Relaxed structures: I-4 ZnGa2Se4(100) on F-43m ZnSe(100)

1 cell of ZnGa2Se4(100) on 4 of ZnSe(100), with [010] along [001]; the film is strained by +3.8% and +2.0% in the plane and −2.9% along its normal. The learned potential PET-MAD placed the film on the substrate, for up to three pairs of terminations. DFT then relaxed up to 6 Å on each side of the interface, with the rest of the substrate held and the rest of the film rigid, and the same atoms of each slab alone.

The interface (14 Ga, 56 Se and 35 Zn atoms), relaxed in r2SCAN+rVV10:
105
Lattice="3.9914 3.9914 0 -7.9828 7.9828 0 0 0 53.76" pbc="T T F"
Se -0.01 1.993 7.391
Se -4.001 5.985 7.391
Zn -0.003 0.492 9.117
Zn 0 3.499 9.113
Zn -3.995 4.484 9.117
Zn -3.992 7.491 9.113
Se -1.997 3.993 10.434
Se 1.991 3.994 10.437
Se -5.989 7.984 10.434
Se -2.001 7.985 10.437
Zn -1.974 5.989 11.864
Zn 1.976 5.99 11.866
Zn -5.965 9.981 11.864
Zn -2.016 9.982 11.866
Se 0 1.996 13.271
Se -3.991 5.987 13.271
Se 0 5.987 13.271
Se -3.991 9.979 13.271
Zn 0 0 14.682
Zn -3.991 3.991 14.682
Zn 0 3.991 14.682
Zn -3.991 7.983 14.682
Se -1.996 3.991 16.093
Se 1.996 3.991 16.093
Se -5.987 7.983 16.093
Se -1.996 7.983 16.093
Zn -1.996 1.996 17.504
Zn 1.996 1.996 17.504
Zn -5.987 5.987 17.504
Zn -1.996 5.987 17.504
Se 0 1.996 18.916
Se -3.991 5.987 18.916
Se 0 5.987 18.916
Se -3.991 9.979 18.916
Zn 0 0 20.327
Zn -3.991 3.991 20.327
Zn 0 3.991 20.327
Zn -3.991 7.983 20.327
Se -1.994 3.99 21.735
Se 1.994 3.993 21.737
Se -5.989 7.986 21.731
Se -1.995 7.979 21.728
Zn 1.972 1.996 23.145
Zn -5.987 5.986 23.12
Zn -1.964 5.987 23.138
Zn -1.986 1.998 23.154
Se -3.987 5.981 24.526
Se -3.987 9.972 24.528
Se -0.001 2 24.565
Se 0.007 5.985 24.561
Zn -3.872 4.002 25.939
Zn -4.013 7.976 25.898
Zn 0.054 3.993 26.03
Zn 3.861 3.972 25.954
Se -5.998 7.988 27.322
Se -1.988 7.984 27.337
Se -1.98 3.911 27.41
Se 2.004 4.117 27.419
Zn 2.034 2.112 28.695
Ga -2.026 5.886 28.711
Ga -5.971 6.029 28.75
Se 0.056 5.964 29.949
Se -0.081 2.005 29.978
Se -3.986 6.088 30.123
Se -3.943 9.919 30.144
Ga -0.001 0.037 31.392
Ga 0.013 3.988 31.378
Zn 0.012 7.952 31.398
Se -5.906 7.97 32.642
Se -2.092 7.991 32.667
Se -1.959 3.93 32.812
Se 2 4.094 32.788
Ga -5.975 5.995 34.063
Ga -1.994 6.009 34.068
Zn -5.964 9.972 34.074
Se -0.093 2.003 35.349
Se 0.084 5.974 35.322
Se -3.982 6.082 35.468
Se -3.951 9.919 35.501
Ga 0.012 3.999 36.749
Ga 0.001 0.022 36.754
Zn -3.968 3.985 36.759
Se -5.903 7.97 38.007
Se -2.088 7.99 38.034
Se -1.955 3.932 38.187
Se 2.006 4.087 38.154
Ga -5.975 5.995 39.434
Ga -1.994 6.009 39.44
Zn -5.964 9.972 39.445
Se -0.093 2.003 40.72
Se 0.084 5.974 40.693
Se -3.974 6.075 40.838
Se -3.963 9.935 40.865
Ga -0.011 0.046 42.137
Zn -3.924 3.951 42.122
Ga 0.034 4 42.123
Se -5.936 7.886 43.368
Se -2.027 8.096 43.368
Se -1.921 3.948 43.613
Se 1.995 4.076 43.568
Ga -2.563 6.1 44.469
Zn -5.393 9.887 44.562
Ga -2.058 10.014 45.031
Se -3.994 5.95 46.257
Se -3.954 10.037 46.369

The strained slab of I-4 ZnGa2Se4(100) alone (14 Ga, 28 Se and 7 Zn atoms), relaxed in r2SCAN+rVV10:
49
Lattice="3.9914 3.9914 0 -7.9828 7.9828 0 0 0 33.6" pbc="T T F"
Se -6.038 7.953 7.198
Se -1.939 8.006 7.319
Ga -6.008 6.066 8.533
Zn -5.864 9.388 9.007
Ga -2.102 6.578 9.105
Se 0.057 5.923 9.937
Se -0.071 2.004 9.979
Se -4.085 6.021 10.195
Se -3.872 9.944 10.204
Zn -3.902 3.926 11.448
Ga 0.01 3.969 11.411
Ga 3.941 4.022 11.424
Se -5.939 7.976 12.679
Se -2.058 7.98 12.701
Se 1.977 4.106 12.833
Se -1.926 3.909 12.877
Ga -5.975 5.995 14.099
Ga -1.994 6.009 14.104
Zn -5.964 9.972 14.109
Se -0.093 2.003 15.384
Se 0.084 5.974 15.357
Se -3.982 6.082 15.504
Se -3.951 9.919 15.537
Ga 0.001 0.022 16.79
Zn -3.968 3.985 16.795
Ga 0.012 3.999 16.785
Se -5.903 7.97 18.043
Se -2.088 7.99 18.07
Se -1.955 3.932 18.223
Se 2.006 4.087 18.189
Ga -5.975 5.995 19.47
Ga -1.994 6.009 19.475
Zn -5.964 9.972 19.48
Se 0.084 5.974 20.729
Se -0.093 2.003 20.756
Se -3.974 6.075 20.874
Se -3.963 9.935 20.901
Ga -0.011 0.046 22.172
Zn -3.924 3.951 22.158
Ga 0.034 4 22.158
Se -5.936 7.886 23.404
Se -2.027 8.096 23.404
Se -1.921 3.948 23.649
Se 1.995 4.076 23.604
Ga -2.563 6.1 24.505
Zn -5.393 9.887 24.598
Ga -2.058 10.014 25.067
Se -3.994 5.95 26.293
Se -3.954 10.037 26.405

The interface (14 Ga, 56 Se and 35 Zn atoms), relaxed in r2SCAN+rVV10:
105
Lattice="3.9914 3.9914 0 -7.9828 7.9828 0 0 0 51.84" pbc="T T F"
Zn 1.99 2.002 6.544
Zn -2.001 5.994 6.544
Se -0.246 1.996 6.667
Se -4.238 5.988 6.667
Se 0.238 5.988 6.663
Se -3.754 9.979 6.663
Zn -0.005 3.993 8.13
Zn 3.988 3.991 8.13
Zn -3.996 7.985 8.13
Zn -0.004 7.982 8.13
Se -2 4.002 9.559
Se 1.991 3.98 9.558
Se -5.991 7.994 9.559
Se -2.001 7.972 9.558
Zn -1.996 1.996 10.97
Zn 1.996 1.996 10.97
Zn -5.987 5.987 10.97
Zn -1.996 5.987 10.97
Se 0 1.996 12.382
Se -3.991 5.987 12.382
Se 0 5.987 12.382
Se -3.991 9.979 12.382
Zn 0 0 13.793
Zn -3.991 3.991 13.793
Zn 0 3.991 13.793
Zn -3.991 7.983 13.793
Se -1.996 3.991 15.204
Se 1.996 3.991 15.204
Se -5.987 7.983 15.204
Se -1.996 7.983 15.204
Zn -1.996 1.996 16.615
Zn 1.996 1.996 16.615
Zn -5.987 5.987 16.615
Zn -1.996 5.987 16.615
Se 0 1.996 18.026
Se -3.991 5.987 18.026
Se 0 5.987 18.026
Se -3.991 9.979 18.026
Zn -0.001 3.992 19.427
Zn -7.978 7.98 19.446
Zn -3.99 7.983 19.437
Zn -0.004 7.985 19.446
Se -5.978 7.95 20.843
Se -2.002 8.002 20.846
Se -1.981 4.018 20.855
Se 1.979 3.967 20.852
Zn -1.995 1.996 22.236
Zn -2.013 6.044 22.287
Zn -5.964 9.916 22.272
Zn -1.996 9.97 22.321
Se -0.019 1.75 23.725
Se -3.971 5.803 23.735
Se 0.021 6.232 23.739
Se -4.01 10.161 23.714
Zn 0.007 3.99 23.753
Zn -4.075 7.987 24.552
Se -6.125 8.016 26.131
Se -1.842 8.05 26.159
Ga -5.966 6.082 27.429
Ga -2.09 6.554 27.911
Zn -5.822 9.516 27.885
Se -0.055 2.053 28.824
Se 0.081 5.948 28.764
Se -4.054 6.039 29.058
Se -3.835 9.991 29.082
Ga -0.022 0.092 30.282
Zn -3.886 3.929 30.295
Ga 0.028 4.013 30.256
Se -5.909 8.015 31.528
Se -2.039 8.013 31.547
Se -1.905 3.945 31.724
Se 1.996 4.146 31.68
Ga -5.955 6.031 32.945
Ga -1.974 6.045 32.95
Zn -5.943 10.008 32.956
Se -0.072 2.038 34.231
Se 0.105 6.01 34.204
Se -3.961 6.118 34.35
Se -3.93 9.955 34.383
Ga 0.022 0.058 35.636
Zn -3.947 4.021 35.641
Ga 0.032 4.035 35.631
Se -5.882 8.006 36.889
Se -2.068 8.026 36.916
Se 2.026 4.123 37.035
Se -1.935 3.968 37.069
Ga -5.955 6.031 38.316
Ga -1.974 6.045 38.322
Zn -5.943 10.008 38.327
Se -0.072 2.038 39.602
Se 0.105 6.01 39.575
Se -3.953 6.111 39.72
Se -3.942 9.971 39.747
Ga 0.01 0.082 41.019
Zn -3.903 3.987 41.004
Ga 0.054 4.036 41.005
Se -5.915 7.922 42.25
Se -2.006 8.132 42.251
Se -1.901 3.984 42.495
Se 2.016 4.112 42.45
Ga -2.542 6.136 43.351
Zn -5.372 9.923 43.444
Ga -6.029 6.059 43.913
Se -3.973 5.986 45.139
Se -3.933 10.073 45.251
